Relaxed point defects in Nd3SnN (Pm-3m)

Each is one defect in a periodic cell, named by the atoms that it adds and removes. Nearby atoms may have rearranged, and its site needn't be the most stable one. Unless it was free, the lattice is the bulk crystal's, which may come from another functional.

One interstitial H atom (HN2Nd6Sn2), relaxed in r2SCAN with the lattice free:
11
Lattice="4.9601 4.9601 0 0.0001 4.9601 5.1355 4.9601 -4.9601 -0.0001" pbc="T T T"
Sn 4.91 -0.053 0.208
N 2.43 2.427 2.566
N 7.39 2.427 2.566
Nd 4.91 2.492 2.566
Nd 2.494 4.907 2.566
H 4.91 4.907 2.566
Nd 7.326 4.907 2.566
Nd 4.91 7.323 2.566
Sn 4.91 -0.053 4.925
Nd 2.43 7.387 5.134
Nd 7.39 7.387 5.134
